Relaxed surfaces of OTl2 (R-3m)

Miller indices refer to the conventional cell with roughly a = 3.5 Å, c = 37.8 Å. A slab's termination, or an adsorbate's site, needn't be the most stable one. Unless it was free, the lattice is the bulk crystal's, which may come from another functional.

A (0001) slab (2 O and 4 Tl atoms), relaxed in r2SCAN+rVV10:
6
Lattice="3.5023 0 0 -1.7512 3.0331 0 0 0 23.8299" pbc="T T F"
Tl 0 0 7.186
O 0 2.022 8.705
Tl 1.751 1.011 10.216
Tl 0 0 13.614
O 0 2.022 15.125
Tl 1.751 1.011 16.644

A (0001) slab (2 O and 4 Tl atoms), relaxed in r2SCAN+rVV10:
6
Lattice="3.5023 0 0 -1.7512 3.0331 0 0 0 23.7857" pbc="T T F"
Tl 0 0 7.186
O 0 2.022 8.702
Tl 1.751 1.011 10.215
Tl 0 2.022 13.57
O 1.751 1.011 15.084
Tl 0 0 16.599

A (0 1 -1 17) slab (12 O and 24 Tl atoms), relaxed in r2SCAN+rVV10:
36
Lattice="3.5023 0 0 1.7512 21.4136 0 0 0 27.3607" pbc="T T F"
Tl 3.502 9.684 7.751
Tl 3.502 19.56 7.927
Tl 1.751 6.419 8.92
O 1.751 8.847 9.179
Tl 1.751 16.416 9.326
O 1.751 18.852 9.424
Tl 3.502 3.825 10.641
O 3.502 6.304 10.758
Tl 3.502 8.912 11.011
Tl 3.502 13.956 11.197
O 3.502 16.433 11.162
Tl 3.502 19.042 11.246
Tl 1.751 1.349 12.485
O 1.751 3.85 12.493
Tl 1.751 6.37 12.541
Tl 1.751 16.583 12.949
Tl 1.751 11.601 13.065
O 1.751 14.105 13.054
O 3.502 1.446 14.307
Tl 3.502 3.95 14.296
Tl 1.751 20.382 14.412
Tl 3.502 9.181 14.82
O 3.502 11.701 14.867
Tl 3.502 14.202 14.876
Tl 3.502 17.923 16.115
Tl 1.751 1.595 16.164
O 3.502 20.532 16.199
Tl 1.751 6.639 16.35
O 1.751 9.247 16.603
Tl 1.751 11.726 16.719
O 1.751 18.113 17.937
Tl 1.751 20.548 18.035
O 3.502 6.703 18.182
Tl 3.502 9.132 18.441
Tl 3.502 17.405 19.434
Tl 1.751 5.867 19.61

A (1 0 -1 10) slab (10 O and 20 Tl atoms), relaxed in r2SCAN+rVV10:
30
Lattice="3.5023 0 0 0 16.2896 0 0 0 24.9817" pbc="T T F"
Tl 0 2.04 7.205
Tl 0 14.899 7.418
O 1.751 0.295 7.693
Tl 0 10.909 8.041
Tl 0 7.473 8.131
O 1.751 9.147 8.456
Tl 1.751 4.179 9.505
O 0 2.441 9.731
Tl 1.751 0.601 10.066
Tl 1.751 13.004 10.381
O 0 11.298 10.649
Tl 1.751 9.423 10.843
Tl 0 6.149 11.844
O 1.751 4.405 12.096
Tl 0 2.579 12.254
Tl 0 14.94 12.728
O 1.751 13.114 12.886
Tl 0 11.37 13.137
Tl 1.751 8.096 14.139
O 0 6.221 14.333
Tl 1.751 4.515 14.601
Tl 1.751 0.629 14.916
O 0 15.078 15.251
Tl 1.751 13.34 15.477
O 1.751 8.372 16.526
Tl 0 6.61 16.94
Tl 0 10.046 16.851
O 1.751 0.934 17.289
Tl 0 2.62 17.563
Tl 0 15.479 17.776

A (2 0 -2 17) slab (18 O and 36 Tl atoms), relaxed in r2SCAN+rVV10:
54
Lattice="3.5023 0 0 -1.7512 30.7886 0 0 0 24.6725" pbc="T T F"
Tl 0 9.859 7.142
Tl 0 6.422 7.156
Tl 1.751 29.767 7.429
Tl 0 2.415 7.54
O 1.751 8.086 7.528
O 1.751 0.632 7.831
Tl 0 22.841 8.33
Tl 0 15.332 8.457
Tl 0 26.276 8.47
Tl 0 18.771 8.602
O 1.751 24.504 8.749
O 1.751 16.993 8.862
Tl 1.751 11.867 9.555
O 0 10.113 9.684
Tl 1.751 8.255 9.914
Tl 1.751 4.342 10.014
Tl 1.751 0.74 10.236
O 0 2.618 10.179
Tl 1.751 28.162 10.94
Tl 1.751 20.666 11.084
O 0 26.424 11.082
Tl 1.751 24.576 11.16
Tl 1.751 17.064 11.278
O 0 18.935 11.26
Tl 0 13.702 12.009
Tl 0 10.108 12.206
O 1.751 11.948 12.15
O 1.751 4.293 12.522
Tl 0 6.132 12.467
Tl 0 2.538 12.664
O 1.751 28.095 13.413
Tl 0 29.965 13.395
Tl 0 22.453 13.512
O 1.751 20.606 13.591
Tl 0 26.363 13.588
Tl 0 18.867 13.733
Tl 1.751 15.501 14.436
O 0 13.623 14.494
Tl 1.751 11.898 14.659
Tl 1.751 7.986 14.758
O 0 6.128 14.988
Tl 1.751 4.374 15.118
O 0 30.037 15.811
O 0 22.525 15.923
Tl 1.751 28.259 16.07
Tl 0 0.909 16.216
Tl 1.751 20.754 16.202
Tl 1.751 24.188 16.343
O 1.751 15.609 16.841
O 1.751 8.155 17.144
Tl 0 13.826 17.133
Tl 0 17.263 17.244
Tl 0 6.382 17.53
Tl 0 9.819 17.517
